Relaxed surfaces of Cu2SrSnSe4 (I-4)

Miller indices refer to the conventional cell with roughly a = 5.9 Å, c = 12.2 Å. A slab's termination, or an adsorbate's site, needn't be the most stable one. Unless it was free, the lattice is the bulk crystal's, which may come from another functional.

A (101) slab (12 Cu, 24 Se, 6 Sn and 6 Sr atoms), relaxed in r2SCAN with the first 22 atoms held:
48
Lattice="5.9677 0 0 0 13.5425 0 0 0 31.4712" pbc="T T F"
Se 1.772 2.065 12.165
Se 4.756 8.836 12.165
Cu 2.984 0.098 13.057
Cu 0 6.87 13.057
Se 4.301 5.104 13.54
Se 1.317 11.875 13.54
Sr 0 2.827 14.396
Sr 2.984 9.598 14.396
Se 4.195 0.596 15.158
Se 1.211 7.367 15.158
Sn 2.984 5.555 15.736
Sn 0 12.326 15.736
Se 1.667 3.542 16.722
Se 4.651 10.313 16.722
Cu 2.984 1.512 17.075
Cu 0 8.283 17.075
Se 4.756 6.206 17.523
Se 1.772 12.978 17.523
Cu 0 4.24 18.414
Cu 2.984 11.011 18.414
Se 4.301 2.474 18.897
Se 1.317 9.246 18.897
Se 3.48 7.206 8.113
Se 1.224 1.505 8.253
Sr 0.399 6.546 8.606
Cu 2.798 2.831 9.202
Se 1.294 9.867 9.716
Se 4.54 4.116 9.878
Sr 1.925 12.773 10.215
Sn 5.8 1.954 10.373
Sn 2.98 8.078 10.465
Se 4.738 13.258 11.14
Se 1.483 6.14 11.341
Cu 2.907 4.192 11.722
Cu 0.379 10.544 11.822
Se 1.458 5.343 19.959
Sr 3.543 7.514 19.975
Se 4.434 11.769 20.05
Sr 0.447 0.474 20.152
Sn 3.065 3.551 20.936
Sn 0.241 10.152 21.119
Cu 2.866 11.849 21.613
Cu 0.053 6.027 21.667
Se 1.771 1.943 22.4
Se 5.303 8.165 22.356
Cu 0.129 3.489 22.475
Se 4.309 4.825 22.777
Se 0.989 11.949 22.751

A (110) slab (12 Cu, 24 Se, 6 Sn and 6 Sr atoms), relaxed in r2SCAN with the first 24 atoms held:
48
Lattice="8.4396 0 0 0 12.1568 0 0 0 28.0595" pbc="T T F"
Se 2.432 1.667 11.845
Se 6.652 7.745 11.845
Sr 0 0 11.92
Cu 4.22 0 11.92
Cu 0 6.078 11.92
Sr 4.22 6.078 11.92
Se 6.008 1.667 11.994
Se 1.788 7.745 11.994
Se 8.365 4.411 13.708
Se 4.145 10.49 13.708
Sn 2.11 3.039 14.03
Cu 6.33 3.039 14.03
Cu 2.11 9.118 14.03
Sn 6.33 9.118 14.03
Se 4.294 4.411 14.352
Se 0.075 10.49 14.352
Cu 0 0 16.14
Sr 4.22 0 16.14
Se 6.652 1.667 16.065
Sr 0 6.078 16.14
Cu 4.22 6.078 16.14
Se 2.432 7.745 16.065
Se 1.788 1.667 16.214
Se 6.008 7.745 16.214
Se 8.341 1.418 8.477
Se 0.152 9.188 8.458
Sr 6.867 6.629 8.697
Se 3.94 7.37 8.747
Cu 8.212 11.365 8.681
Se 4.866 4.354 9.194
Sn 2.345 9.008 9.809
Sn 6.782 2.953 9.909
Se 4.041 10.926 9.892
Se 0.32 4.722 9.958
Cu 1.243 2.541 10.099
Cu 5.223 8.876 10.289
Cu 3.217 2.797 17.771
Cu 7.197 8.619 17.96
Se 8.12 10.8 18.102
Se 4.398 4.848 18.167
Sn 1.658 9.031 18.15
Sn 6.095 2.93 18.25
Se 3.574 10.432 18.865
Se 4.5 1.291 19.313
Sr 1.573 0.551 19.362
Cu 0.228 5.287 19.379
Se 8.287 3.11 19.601
Se 0.099 7.496 19.582

A (101) slab (6 Cu, 12 Se, 3 Sn and 3 Sr atoms), relaxed in r2SCAN with the first 10 atoms held:
24
Lattice="5.9677 0 0 -2.9839 6.7713 0 0 0 30.9884" pbc="T T F"
Cu 2.984 2.728 12.574
Se 1.317 0.963 13.057
Sr 0 5.456 13.914
Se 4.195 3.225 14.675
Sn 0 1.413 15.253
Se 1.667 6.172 16.239
Cu 2.984 4.142 16.592
Se 1.772 2.065 17.04
Cu 2.984 0.098 17.931
Se -1.667 5.104 18.414
Se 0.519 2.851 7.762
Sr 3.29 1.64 8.34
Se -1.391 6.058 9.367
Sn -0.028 3.975 9.975
Se 4.578 1.978 10.969
Cu 0.116 0.012 11.139
Se 1.844 4.688 11.644
Sr 0.211 2.993 19.331
Se 4.292 0.738 19.902
Sn 3.082 5.696 20.622
Cu 2.664 1.345 21.467
Se 1.914 3.632 21.789
Cu 0.123 4.984 22.231
Se -1.511 6.501 22.668

A (213) slab (10 Cu, 20 Se, 5 Sn and 5 Sr atoms), relaxed in r2SCAN with the first 15 atoms held:
40
Lattice="7.3996 0 0 2.4065 13.1255 0 0 0 26.4595" pbc="T T F"
Sn 6.106 11.09 11.516
Se 2.389 0.209 11.593
Se 5.988 1.959 11.687
Cu 0 0 12.073
Se 2.756 4.275 12.158
Cu 3.7 2.035 12.63
Se 6.073 6.683 12.854
Sr 7.4 4.07 13.187
Sn 3.7 6.105 13.745
Se 2.389 8.349 13.822
Se 5.988 10.099 13.916
Cu 7.4 8.14 14.302
Se 2.756 12.415 14.387
Cu 3.7 10.175 14.859
Se 3.666 1.697 15.083
Se 5.226 0.871 7.811
Sr 2.287 0.121 8.629
Se 1.201 2.971 8.639
Se 4.71 4.986 9.091
Sn 6.134 2.835 9.247
Se 5.105 10.126 9.409
Cu 8.258 12.622 9.48
Cu 2.375 4.778 9.809
Se 8.336 6.635 9.792
Cu 6.232 6.057 10.515
Sr 2.938 8.513 10.792
Se 8.689 11.157 11.141
Sn 1.392 1.002 16.016
Cu 5.052 3.347 15.968
Se 7.354 3.194 16.201
Se 3.723 5.287 16.218
Sr 7.282 12.012 16.198
Cu 1.4 5.036 16.269
Se 7.416 6.926 16.392
Sr 4.761 8.095 17.007
Se 2.507 10.167 16.996
Cu 4.353 11.151 17.945
Se 2.45 0.241 18.176
Sn 8.406 8.361 18.41
Se 6.419 10.094 18.582

A (211) slab (16 Cu, 32 Se, 8 Sn and 8 Sr atoms), relaxed in r2SCAN with the first 26 atoms held:
64
Lattice="11.2241 0 0 -0.2375 14.7972 0 0 0 25.8543" pbc="T T F"
Cu 5.612 1.203 10.958
Se 6.52 3.506 10.994
Cu 5.493 8.602 10.958
Se 6.402 10.905 10.994
Cu 1.586 2.432 11.61
Cu 1.468 9.831 11.61
Se 2 4.828 11.874
Se 1.881 12.227 11.874
Sn 8.785 3.661 12.262
Sn 8.666 11.06 12.262
Sr 4.759 4.89 12.914
Se 9.563 6.047 12.941
Sr 4.641 12.289 12.914
Se 9.445 13.446 12.941
Se 5.832 0.263 13.238
Se 5.713 7.662 13.238
Se 1.761 1.023 13.601
Cu 0.734 6.119 13.565
Se 1.642 8.422 13.601
Cu 0.615 13.517 13.565
Cu 7.932 7.348 14.217
Cu 7.814 14.746 14.217
Se 8.465 2.345 14.481
Se 8.346 9.744 14.481
Sn 4.026 1.178 14.869
Sn 3.907 8.577 14.869
Se 8.068 12.129 7.976
Sr 5.697 9.928 8.144
Se 0.356 6.011 8.276
Se 0.247 13.336 8.276
Se 4.129 12.53 8.383
Se 3.987 4.576 8.46
Se 6.605 0.35 9.064
Cu 10.083 11.592 9.064
Se 6.763 7.391 9.28
Cu 6.269 12.861 9.362
Cu 11.14 4.169 9.513
Cu 5.869 5.269 9.538
Sn 2.517 6.21 9.661
Sn 2.286 13.653 9.75
Sr 9.165 14.49 9.864
Sr 9.536 7.177 10.141
Se 3.165 8.712 10.079
Se 3.235 1.316 10.175
Se 10.455 9.986 10.735
Se 10.523 2.406 10.796
Cu 6.863 3.823 15.425
Sr 0.124 2.748 15.458
Cu 6.97 11.453 15.452
Se 0.65 11.93 15.54
Se 4.512 3.614 15.676
Se 4.633 10.966 15.703
Se 0.597 5.641 15.976
Sr 11.04 8.918 15.96
Cu 2.789 12.683 16.04
Sn 10.3 13.998 16.024
Cu 2.943 5.327 16.183
Se 7.623 5.911 16.153
Se 7.762 13.442 16.316
Se 3.732 14.568 16.928
Se 3.866 7.338 17.063
Sr 6.753 8.573 17.134
Sn 9.659 5.771 17.889
Se 9.473 8.318 18.435
